Relaxed crystal structures

TlAuSe (Cmcm), relaxed in r2SCAN+rVV10:
{"group": "Cmcm", "cell": {"a": 6.463, "b": 7.719, "c": 6.753}, "sites": [["Tl", "4c", 0, 0.3412, 0.25], ["Au", "4a", 0, 0, 0], ["Se", "4c", 0, 0.7712, 0.25]]}

KAuSe (Cmcm), relaxed in r2SCAN+rVV10:
{"group": "Cmcm", "cell": {"a": 6.414, "b": 8.1, "c": 6.596}, "sites": [["K", "4c", 0, 0.364, 0.25], ["Au", "4a", 0, 0, 0], ["Se", "4c", 0, 0.7786, 0.25]]}

LiAuS (Cmcm), relaxed in r2SCAN+rVV10:
{"group": "Cmcm", "cell": {"a": 4.536, "b": 6.69, "c": 7.698}, "sites": [["Li", "4c", 0, 0.4384, 0.25], ["Au", "4a", 0, 0, 0], ["S", "4c", 0, 0.8074, 0.25]]}

LiAuSe (Cmcm), relaxed in r2SCAN+rVV10:
{"group": "Cmcm", "cell": {"a": 4.586, "b": 7.377, "c": 7.707}, "sites": [["Li", "4c", 0, 0.445, 0.25], ["Au", "4a", 0, 0, 0], ["Se", "4c", 0, 0.7982, 0.25]]}

NaAuSe (Cmcm), relaxed in r2SCAN+rVV10:
{"group": "Cmcm", "cell": {"a": 5.693, "b": 7.405, "c": 6.813}, "sites": [["Na", "4c", 0, 0.3558, 0.25], ["Au", "4a", 0, 0, 0], ["Se", "4c", 0, 0.7649, 0.25]]}

KHgAs (Cmcm), relaxed in r2SCAN+rVV10:
{"group": "Cmcm", "cell": {"a": 6.61, "b": 8.207, "c": 6.902}, "sites": [["K", "4c", 0, 0.3693, 0.25], ["Hg", "4a", 0, 0, 0], ["As", "4c", 0, 0.7774, 0.25]]}

LiCuS (Cmcm), relaxed in r2SCAN+rVV10:
{"group": "Cmcm", "cell": {"a": 5.323, "b": 6.591, "c": 5.2}, "sites": [["Li", "4c", 0, 0.3578, 0.25], ["Cu", "4a", 0, 0, 0], ["S", "4c", 0, 0.7366, 0.25]]}
